Relaxed structures: amorphous Si58Al42 oxynitride with 24% N

A learned potential made each cell by melting and quenching, and DFT then relaxed it at 0 K.

A cell of the glass, with its volume free (Al17N15O49Si23), relaxed in r2SCAN+rVV10:
104
Lattice="10.7578 0 0 0 10.7578 0 0 0 10.7578" pbc="T T T"
Si 1.003 6.779 0.026
O 7.559 1.684 0.192
Si 3.951 0.528 0.388
O 3.792 4.544 0.365
Si 9.406 9.825 0.397
O 2.826 1.588 0.566
O 3.376 9.756 0.649
O 7.925 6.925 0.949
O 7.918 9.94 0.982
Al 1.368 2.512 1.065
N 10.227 2.316 1.199
O 6.018 3.755 1.264
O 5.221 0.299 1.437
Al 6.995 0.522 1.447
O 1.323 6.824 1.584
O 10.339 9.276 1.578
O 5.954 8.28 2.016
Al 4.635 9.312 1.988
O 8.321 3.99 2.067
Si 7.148 7.248 2.334
Si 9.757 3.369 2.451
Si 6.815 4.261 2.626
O 0.054 4.695 2.555
O 6.48 5.828 2.815
O 1.53 2.396 2.873
Si 0.905 6.041 2.958
O 7.177 0.995 3.062
Al 9.865 8.838 3.206
N 8.321 7.734 3.507
O 3.999 9.448 3.547
O 2.347 5.625 3.632
O 1.51 10.269 3.568
Al 0.549 0.986 3.804
N 9.7 2.378 3.864
O 6.317 3.369 3.862
N 0.022 7.153 3.931
O 9.785 10.473 4.01
Al 8.557 0.955 4.221
Al 6.015 1.722 4.291
Al 1.697 3.333 4.404
Si 9.176 6.54 4.371
Si 2.638 9.45 4.354
O 8.663 5.012 4.465
O 4.349 1.33 4.609
O 2.275 8.019 4.919
Si 3.125 5.524 5.091
O 3.194 3.905 5.204
N 1.572 1.684 5.35
Al 9.528 3.607 5.289
N 0.435 4.308 5.338
O 4.547 6.229 5.346
O 7.211 0.93 5.42
Al 0.858 7.373 5.747
Si 3.235 1.254 5.759
O 2.803 10.286 5.91
O 9.635 6.695 6.014
O 2.031 5.947 6.351
N 9.704 2.119 6.575
Si 5.481 5.934 6.673
N 7.043 6.668 6.721
Si 0.601 1.851 6.8
O 5.536 4.345 6.92
Si 1.044 4.607 6.863
Al 7.126 0.17 7.017
O 8.525 4.283 7.048
Si 8.579 5.927 7.061
N 0.734 8.578 7.161
O 8.017 9.404 7.224
N 3.876 1.631 7.312
Si 1.781 9.887 7.331
O 5.556 10.273 7.446
O 0.899 0.47 7.603
O 1.296 3.124 7.569
Si 8.701 2.692 7.825
Al 4.473 3.335 7.839
Si 7.5 7.998 7.782
O 4.707 6.703 7.904
O 0.164 5.285 8.047
Si 4.295 0.183 8.145
N 7.384 1.654 8.061
N 8.879 6.998 8.39
O 3.269 4.325 8.541
N 3.011 9.881 8.521
Al 10.464 8.177 8.588
O 6.571 8.067 9.132
N 9.328 3.096 9.378
Si 5.298 7.051 9.37
O 5.456 3.229 9.512
Al 6.46 1.803 9.553
Al 10.651 4.37 9.567
O 4.894 0.681 9.726
O 2.154 6.134 9.889
Al 2.865 8.769 9.948
Si 2.63 4.575 9.984
O 1.104 8.259 10.016
O 9.396 8.692 9.969
O 5.946 5.72 10.079
O 9.777 0.402 10.284
Al 8.733 7.024 10.26
O 4.201 7.73 10.278
N 1.296 3.77 10.526
O 10.297 6.074 10.47
Si 9.279 1.934 10.63
Si 5.329 4.367 10.728

A cell of the glass, with its volume free (Al17N15O47Si22), relaxed in r2SCAN+rVV10:
101
Lattice="10.6509 0 0 0 10.6509 0 0 0 10.6509" pbc="T T T"
O 8.27 0.365 0.102
O 1.343 2.868 0.089
O 9.592 8.815 0.126
N 10.146 6.176 0.346
N 7.388 5.356 0.394
Si 4.294 0.276 0.591
Si 10.418 2.374 0.613
N 2.858 7.443 0.574
N 0.108 0.642 0.659
O 4.256 1.867 0.846
Al 1.235 6.478 1.009
Al 2.148 4.043 1.124
Si 9.682 7.58 1.145
Si 7.069 10.551 1.064
O 5.394 7.417 1.379
O 7.109 9.022 1.45
Si 3.88 8.159 1.741
O 3.718 4.106 1.778
N 4.167 9.873 1.849
Si 4.694 2.881 2.028
Si 7.195 4.82 1.994
O 0.481 7.876 1.989
O 6.226 3.448 2.176
O 6.751 0.783 2.337
N 10.513 2.516 2.329
O 1.319 5.138 2.301
O 8.606 7.391 2.296
O 8.68 4.406 2.434
Si 6.98 7.659 2.44
Al 0.294 0.726 2.526
O 6.635 6.039 2.921
O 1.784 10.496 3.146
N 3.046 7.922 3.28
Al 1.372 8.705 3.255
Al 3.641 0.106 3.411
Si 9.402 3.3 3.377
N 4.425 1.938 3.469
Al 6.607 1.769 3.742
O 9.944 10.641 3.78
Si 1.162 4.777 3.93
O 6.897 8.366 3.954
N 8.207 2.5 4.223
O 2.414 3.825 4.236
O 10.429 4.1 4.378
Si 3.802 3.078 4.654
O 4.985 4.168 4.748
O 1.155 6.173 4.76
Si 3.736 8.265 4.793
O 0.228 8.513 4.775
N 4.261 9.868 4.891
O 4.932 7.084 5.045
Si 10.203 10.035 5.224
Si 6.437 7.753 5.346
O 6.417 1.278 5.553
Si 0.135 7.039 5.668
Al 5.337 5.441 5.825
O 3.466 2.228 5.945
O 9.339 6.481 5.882
Al 7.866 2.41 5.968
O 6.917 6.356 6.063
O 2.837 7.822 6.056
O 0.662 0.052 6.212
O 8.916 9.9 6.2
Al 5.39 10.586 6.152
O 6.223 8.88 6.49
O 8.107 3.925 6.82
Al 8.307 5.652 7.011
O 0.611 7.429 7.161
O 8.8 1.699 7.329
O 5.055 5.01 7.399
Si 2.13 7.849 7.498
Al 3.391 1.87 7.584
Si 8.711 0.074 7.65
N 4.564 0.473 7.808
Si 0.949 10.643 7.839
O 0.311 3.648 7.918
N 2.145 9.433 8.094
O 1.755 1.387 8.194
Al 9.282 3.421 8.266
Al 6.385 8.775 8.338
N 7.219 10.413 8.284
O 2.779 6.759 8.479
O 3.288 3.285 8.673
O 8.822 5.271 8.688
Si 3.665 9.925 8.688
N 10.096 10.469 8.664
Al 4.895 4.094 8.799
Al 6.087 1.034 8.918
O 4.693 8.71 8.87
O 5.973 2.744 8.993
Al 1.53 3.107 8.951
O 6.945 7.379 9.126
O 4.68 5.591 9.95
Si 3.206 6.363 9.98
O 3.248 0.006 10.073
N 9.389 3.326 10.252
Si 8.984 5.061 10.355
O 2.089 5.228 10.445
Al 6.166 6.551 10.422
Si 9.744 10.365 10.376
O 5.825 0.184 10.569

A cell of the glass, with its volume free (Al15N15O46Si23), relaxed in r2SCAN+rVV10:
99
Lattice="10.4446 0 0 0 10.4446 0 0 0 10.4446" pbc="T T T"
N 10.363 9.929 0.022
O 0.766 5.441 0.136
Si 5.797 6.315 0.173
O 5.169 7.81 0.162
Si 8.414 7.874 0.223
O 7.382 6.678 0.284
O 7.599 9.393 0.273
O 3.095 4.237 0.357
O 1.424 7.858 0.543
O 9.413 1.804 0.774
Si 9.999 4.618 0.798
N 1.934 1.7 0.932
N 3.704 9.719 0.938
O 4.395 1.961 0.959
O 5.2 5.349 1.276
Si 3.251 0.771 1.514
Al 4.297 3.863 1.607
N 9.071 8.248 1.736
Si 10.135 9.614 1.729
O 9.094 5.47 1.771
O 0.244 3.583 1.894
O 6.624 0.807 2.01
Al 7.53 9.743 2.068
Si 1.734 8.002 2.163
Si 1.575 2.685 2.288
Al 9.563 1.883 2.508
O 9.078 0.117 2.607
Al 4.334 9.104 2.63
N 1.088 9.505 2.6
O 6.234 8.639 2.714
Al 9.427 6.833 2.813
O 3.213 7.737 2.786
Si 6.714 2.023 3.047
N 5.486 3.23 3.023
N 2.907 3.44 3.068
O 0.8 6.921 3.117
N 3.461 0.431 3.256
O 0.74 1.691 3.346
O 8.189 2.607 3.259
O 6.467 5.864 3.443
Si 6.646 7.433 3.874
Al 4.195 1.962 4.022
Si 5.904 4.519 4.113
Al 1.591 10.437 4.144
N 8.328 7.427 4.205
O 6.027 1.252 4.425
Si 2.975 4.14 4.692
O 4.411 5.108 4.721
O 5.376 7.817 4.807
Al 1.562 7.029 4.873
O 1.911 5.283 5.025
O 1.879 8.828 5.1
O 6.741 3.836 5.272
N 3.452 2.695 5.584
Si 8.982 6.771 5.639
O 9.016 5.196 5.671
O 0.724 0.437 5.752
Al 4.65 6.629 5.832
O 0.072 7.378 5.823
Si 6.719 0.993 5.894
O 7.06 9.853 5.946
O 8.164 1.729 6.059
Al 8.273 3.681 6.152
Al 0.665 9.111 6.473
O 3.15 7.099 6.595
O 6.002 6.089 6.721
Al 9.922 1.229 6.817
O 8.205 7.492 6.848
O 5.577 1.5 6.914
O 9.859 3.1 6.868
Si 7.998 9.054 7.013
Si 4.242 2.488 7.131
O 9.451 9.822 7.062
O 4.74 3.986 7.468
O 7.419 3.999 7.822
Si 6.003 4.918 7.793
Si 2.775 7.656 8.097
N 1.296 8.501 8.184
Al 0.005 3.406 8.442
O 7.21 9.101 8.394
O 3.905 8.706 8.607
N 0.404 1.602 8.724
N 3.661 1.922 8.679
O 1.634 3.895 8.801
N 8.212 1.15 9.072
O 2.779 6.327 9.061
O 5.724 5.576 9.208
Al 7.721 2.953 9.289
Si 7.132 10.341 9.414
Al 2.05 2.123 9.504
O 9.554 7.628 9.55
N 5.519 0.153 9.678
Si 0.53 8.493 9.709
Si 4.94 1.746 9.826
O 9.273 3.95 9.81
Si 2.171 5.076 9.841
Si 9.771 0.967 9.887
O 6.114 2.853 9.866
Si 4.541 9.191 10.019

A cell of the glass, with its volume free (Al17N15O49Si23), relaxed in r2SCAN+rVV10:
104
Lattice="10.849 0 0 0 10.849 0 0 0 10.849" pbc="T T T"
O 8.013 8.702 0.057
O 4.231 1.818 0.151
O 6.536 6.45 0.228
Si 5.439 0.724 0.267
N 2.536 8.557 0.269
O 10.448 9.556 0.349
O 2.203 0.153 0.547
O 1.806 2.882 0.496
Si 2.955 6.933 0.567
O 10.501 4.537 0.717
N 1.623 5.854 0.71
Al 9.16 3.452 0.819
O 5.333 4.236 0.855
N 6.634 1.712 1.002
O 4.769 10.315 1.088
Si 3.257 9.728 1.256
Al 8.262 0.87 1.408
Si 6.39 3.281 1.641
O 9.459 2.049 1.732
O 7.785 4.291 1.711
Si 0.469 5.511 1.928
O 3.861 7.021 1.921
Al 1.934 3.119 2.327
O 9.843 6.254 2.435
N 8.025 10.437 2.617
O 3.155 4.409 2.763
Al 8.047 5.799 2.759
O 7.633 7.475 2.825
O 2.897 9.668 2.79
O 0.605 4.093 3.019
N 2.98 1.876 3.088
O 5.872 3.18 3.184
Al 3.149 6.153 3.198
Al 4.187 3.142 3.382
N 1.268 6.475 3.402
Si 8.158 8.907 3.379
Al 3.003 0.22 3.774
Si 10.561 7.14 3.772
N 9.931 8.688 3.899
Al 7.674 0.299 4.333
O 7.771 5.065 4.366
O 1.382 0.091 4.58
Al 0.851 4.99 4.671
O 4.065 5.855 4.662
Al 10.472 10.286 4.69
O 9.311 0.872 4.752
N 7.355 9.43 4.813
O 4.349 0.083 4.878
O 10.167 5.924 4.901
Al 9.107 4.601 5.592
O 6.572 1.219 5.66
Al 6.653 5.508 5.726
O 10.704 3.555 5.826
O 6.15 7.144 5.787
O 8.385 2.958 6.06
Si 3.373 6.192 6.078
Si 6.859 8.554 6.14
Si 5.255 0.197 6.165
Si 1.535 0.353 6.231
N 1.88 5.303 6.195
O 3.223 7.807 6.212
Al 9.791 1.796 6.252
N 5.924 3.921 6.506
N 10.782 10.712 6.486
N 1.995 1.95 6.671
Si 6.924 2.569 6.683
O 8.174 5.51 6.829
O 2.513 10.101 6.85
O 8.158 8.127 7.018
N 5.905 9.733 7.023
Al 1.284 3.681 7.073
O 4.581 1.125 7.324
O 4.295 5.814 7.356
O 10.345 6.754 7.49
Si 2.819 8.658 7.554
Si 8.791 6.807 7.665
Si 3.259 1.909 7.809
Si 4.966 4.432 7.823
Al 1.044 6.157 7.872
N 9.705 1.425 8.105
O 3.749 3.413 8.125
Si 10.395 10.701 8.132
O 7.131 2.003 8.205
O 1.811 7.671 8.326
N 1.014 4.501 8.672
O 3.883 9.169 8.674
Si 5.448 9.551 8.676
O 9.314 9.614 8.732
O 0.868 10.391 8.989
O 2.545 1.446 9.172
Si 8.471 1.809 9.179
O 5.796 4.734 9.176
O 8.347 6.684 9.223
O 6.182 8.201 9.161
O 5.777 10.818 9.68
O 8.618 3.112 10.068
Si 7.275 7.508 10.103
O 3.954 6.157 10.347
Si 9.116 9.728 10.335
O 8.526 0.476 10.407
Al 1.083 4.463 10.432
Al 1.195 9.639 10.501
Si 5.366 5.412 10.59
Si 2.671 1.598 10.746

A cell of the glass, with its volume free (Al17N15O47Si22), relaxed in r2SCAN+rVV10:
101
Lattice="10.4856 0 0 0 10.4856 0 0 0 10.4856" pbc="T T T"
O 10.082 3.114 0.025
O 3.586 8.55 0.06
Al 8.813 1.893 0.441
Al 9.034 7.294 0.786
O 9.401 5.496 0.885
N 2.444 6.102 0.936
Si 6.13 6.158 0.923
O 7.343 7.179 1.047
Al 3.531 2.285 1.084
N 6.451 4.489 1.195
Si 3.413 7.495 1.355
O 3.387 0.531 1.47
Al 5.218 0.285 1.588
O 4.874 6.814 1.721
O 0.623 9.674 1.74
O 7.898 1.44 1.806
O 5.243 2.064 1.938
N 2.371 3.306 1.969
Si 2.117 4.963 2.227
Si 5.995 3.438 2.425
O 9.921 7.325 2.383
Al 2.249 10.072 2.439
O 2.912 8.458 2.544
Al 9.664 5.615 2.639
O 0.556 4.641 2.869
O 5.745 9.845 2.903
Al 9.974 8.954 3.045
O 8.293 9.244 3.022
O 9.842 2.256 3.182
Al 1.082 2.708 3.181
Si 8.271 1.841 3.34
O 4.765 4.055 3.3
N 7.165 3.199 3.648
N 1.79 0.873 3.742
N 2.637 5.555 3.811
Si 7.02 9.713 3.916
O 8.647 5.453 4.105
Si 4.217 5.194 4.27
N 7.499 0.803 4.481
O 5.665 6.011 4.553
N 0.094 9.375 4.746
Al 7.032 4.711 4.777
O 2.05 3.122 4.855
Si 0.738 0.4 5.017
Al 2.974 1.592 5.005
Al 6.238 2.004 5.066
O 6.582 8.654 5.112
Si 1.918 4.773 5.328
N 4.636 1.169 5.515
O 10.219 1.51 5.614
Si 9.457 5.518 5.593
Al 5.487 7.458 5.676
O 6.043 3.639 5.842
N 0.119 4.314 5.79
O 3.737 4.659 5.786
O 9.917 7.017 5.764
O 3.822 7.732 5.983
Si 10.422 8.492 6.194
O 1.923 0.55 6.291
O 8.013 5.2 6.392
O 1.805 6.023 6.379
Si 10.178 2.808 6.581
Si 2.593 7.315 6.949
O 8.578 2.855 6.997
N 1.441 8.582 7.006
Al 4.902 4.394 7.101
Si 4.604 0.942 7.189
O 5.665 6.239 7.154
O 9.352 9.084 7.253
O 3.975 2.462 7.637
Si 7.822 4.107 7.705
Si 2.046 10.029 7.657
O 6.113 0.944 7.783
O 0.549 2.527 7.902
N 3.682 10.244 8.088
O 6.232 3.881 8.194
O 7.706 7.411 8.414
Si 6.15 7.002 8.531
O 2.902 7.073 8.511
O 3.357 4.596 8.621
O 5.399 8.404 8.584
Si 8.681 8.7 8.683
O 1.221 10.442 9.02
Si 3.509 3.063 9.074
O 7.891 10.061 9.08
N 8.308 4.584 9.201
Si 6.696 0.615 9.275
O 0.623 5.242 9.324
Al 0.678 1.837 9.481
Al 2.264 5.814 9.531
Si 4.457 9.397 9.451
O 5.751 6.046 9.782
O 7.348 2.04 9.862
O 2.368 2.279 9.906
Al 6.514 3.75 9.971
Si 9.78 4.655 9.99
N 9.719 8.316 9.965
O 4.685 2.99 10.19
N 5.485 0.002 10.274
O 10.012 0.79 10.398
Al 0.257 9.703 10.449

A cell of the glass, with its volume free (Al15N15O46Si23), relaxed in r2SCAN+rVV10:
99
Lattice="10.6804 0 0 0 10.6804 0 0 0 10.6804" pbc="T T T"
Si 1.17 1.242 0.057
Si 9.648 2.967 0.119
O 7.43 0.563 0.297
O 5.421 2.631 0.304
O 6.232 8.937 0.311
Si 4.189 1.511 0.419
O 3.309 4.481 0.428
O 10.245 6.39 0.428
O 2.596 1.889 0.598
O 8.186 3.553 0.698
O 8.873 8.868 0.871
O 3.625 9.356 0.857
N 10.542 1.865 1.037
O 4.886 7.147 1.107
Al 7.554 5.122 1.287
Si 5.017 8.779 1.425
O 1.059 4.449 1.834
O 4.671 1.036 1.922
Si 2.66 4.453 1.903
O 5.917 4.699 1.9
Al 10.596 5.727 1.989
Al 5.367 2.998 2.156
O 8.886 5.505 2.5
O 3.119 5.981 2.544
Al 9.419 9.488 2.511
Al 5.081 6.102 2.573
O 8.067 10.579 2.723
O 6.794 2.35 2.866
N 3.58 3.365 2.857
N 0.252 10.419 2.949
Al 10.482 1.491 2.983
O 0.649 6.889 2.951
N 6.76 6.919 3.023
N 5.224 9.197 3.019
Al 4.813 0.229 3.513
Si 8.35 6.75 3.508
Si 2.106 7.014 3.491
O 9.16 8.092 3.454
Si 7.495 1.104 3.597
O 2.57 8.54 3.566
Al 1.848 10.093 3.575
O 1.068 2.443 3.721
Si 2.646 2.453 3.968
Si 5.954 8.04 4.001
N 3.115 0.685 4.228
O 8.97 1.682 4.238
O 4.696 6.863 4.262
N 6.234 0.547 4.683
O 2.236 6.362 4.976
O 8.496 6.272 5.057
O 2.969 2.88 5.55
N 6.685 8.473 5.464
Si 3.719 6.488 5.577
Al 8.628 1.78 6.049
O 7.473 3.163 5.972
Si 6.582 10.181 6.004
Al 3.064 1.146 6.078
O 4.283 5.083 6.121
Si 7.81 7.295 6.125
N 8.027 0.075 6.684
N 4.121 7.434 6.83
O 1.681 0.573 6.85
O 6.904 6.034 6.852
O 8.877 8.187 6.886
Al 4.015 3.573 7.01
Si 7.158 4.304 7.034
N 10.075 2.254 7.129
O 4.259 1.785 7.234
N 5.266 10.112 7.259
Si 0.41 0.987 7.744
Al 5.199 6.063 7.654
Si 8.83 9.621 7.727
O 5.703 4.175 7.754
Si 4.618 8.624 7.848
O 8.418 4.352 8.028
O 10.307 10.266 7.955
Si 5.11 0.833 8.287
Si 9.565 3.266 8.379
O 3.067 3.996 8.415
O 5.819 7.741 8.599
O 6.403 1.661 8.673
O 9.934 6.721 8.801
O 3.366 8.864 8.9
O 0.897 1.623 9.179
N 8.225 9.073 9.212
O 4.554 5.901 9.399
O 8.83 2.217 9.512
Si 3.14 5.054 9.605
O 1.777 5.959 9.599
N 4.187 0.51 9.725
N 10.422 4.065 9.674
Si 0.163 5.739 9.679
Al 8.976 7.514 10.105
Si 3.094 9.896 10.097
Al 7.085 2.067 10.221
Al 5.833 7.058 10.233
O 1.577 10.324 10.511
O 7.451 6.382 10.659
Si 7.722 9.724 10.667
